Relaxed structures from a DFT study of the aqueous half-reaction [VO2Cl2]⁻ + H2O + e⁻ ⇌ [VOCl2(OH)2]²⁻

They can include metastable forms and fragments. Learned potentials proposed many of the starting structures.

A dissolved species (2 Cl, 2 H, 3 O and 1 V atoms, charge -2, doublet), relaxed in B3LYP-D4 in a continuum of water:
8
pbc="F F F"
V -0.099 -0.269 -0.182
Cl 1.268 0.831 -1.914
Cl -1.261 -0.83 1.914
O -1.238 1.255 -0.244
O -0.573 -1.553 -1.051
O 1.529 -0.454 0.785
H 2.273 -0.178 0.227
H -1.898 1.197 0.465

A dissolved species (2 Cl, 2 H, 3 O and 1 V atoms, charge -2, doublet), relaxed in B3LYP-D4 in a continuum of water:
8
pbc="F F F"
V 0.387 -0.154 -0.017
Cl 2.183 1.067 1.11
Cl -1.809 -0.878 -0.914
O 0.19 1.36 -1.154
O -0.393 -0.411 1.7
O 1.276 -1.38 -0.596
H -0.576 1.235 -1.735
H -1.258 -0.839 1.605

A dissolved species with 12 outer waters (2 Cl, 26 H, 15 O and 1 V atoms, charge -2, doublet), relaxed in B3LYP-D4 in a continuum of water:
44
pbc="F F F"
V -0.424 -1.781 -0.527
Cl 1.051 -1.098 -2.372
Cl -1.77 -1.993 1.524
O -1.349 -0.128 -0.811
O -1.032 -3.086 -1.254
O 1.115 -2.06 0.556
H 1.93 -2.319 0.08
H -2.194 -0.121 -0.335
O -3.086 -4.645 -0.161
H -3.153 -4.159 0.676
H -2.373 -4.162 -0.632
O -1.505 0.396 3.67
H -0.672 0.857 3.417
H -1.558 -0.357 3.048
O -3.091 2.17 2.125
H -2.391 2.315 1.454
H -2.654 1.552 2.752
O -0.776 2.277 0.467
H -0.876 1.384 0.057
H -0.218 2.141 1.268
O -1.339 1.647 -2.879
H -0.662 2.289 -2.585
H -1.338 0.954 -2.169
O 1.073 -2.944 3.099
H 0.127 -2.898 3.307
H 1.106 -2.632 2.155
O 0.718 1.75 2.729
H 1.193 2.441 3.214
H 1.415 1.19 2.278
O 2.42 0.238 1.363
H 1.904 -0.57 1.122
H 2.533 0.712 0.505
O -0.742 0.61 -5.34
H -0.954 0.988 -4.448
H -1.329 1.079 -5.95
O 2.643 1.402 -1.156
H 2.017 2.149 -1.301
H 2.205 0.645 -1.596
O 0.637 3.278 -1.579
H 0.725 4.243 -1.585
H 0.124 3.05 -0.758
O 3.469 -2.64 -1.013
H 2.926 -2.156 -1.668
H 4.152 -2.005 -0.749

A dissolved species with 12 outer waters (2 Cl, 26 H, 15 O and 1 V atoms, charge -2, doublet), relaxed in B3LYP-D4 in a continuum of water:
44
pbc="F F F"
V -1.277 1.197 0.949
Cl 0.01 3.115 0.121
Cl -2.801 -0.151 2.275
O -2.802 2.212 0.457
O -0.813 0.077 -0.146
O -0.185 1.292 2.493
H 0.533 1.937 2.396
H -3.624 1.798 0.762
O -0.066 -2.505 0.674
H 0.554 -2.813 -0.028
H -0.363 -1.623 0.361
O 1.097 2.076 -2.753
H 0.264 1.598 -2.988
H 0.847 2.528 -1.923
O 1.761 -3.026 -1.368
H 1.8 -2.054 -1.531
H 1.356 -3.401 -2.164
O 3.9 2.556 -1.96
H 3.678 2.57 -1.001
H 3.054 2.34 -2.39
O 3.231 -0.186 1.011
H 2.757 -0.272 0.152
H 2.573 -0.501 1.676
O -1.33 0.741 -2.895
H -1.189 0.378 -1.997
H -1.954 1.49 -2.733
O -2.961 2.854 -2.147
H -2.933 2.647 -1.171
H -3.893 2.767 -2.396
O -2.676 -3.198 1.198
H -1.723 -3.131 0.952
H -2.874 -2.294 1.514
O 1.227 -1.055 2.742
H 0.802 -1.665 2.1
H 0.675 -0.233 2.698
O 1.691 -0.294 -1.306
H 1.729 0.474 -1.915
H 0.819 -0.18 -0.865
O 3.16 2.55 0.757
H 2.208 2.738 0.648
H 3.198 1.578 0.942
O -2.981 -4.961 3.292
H -2.881 -4.336 2.532
H -3.599 -5.636 2.975
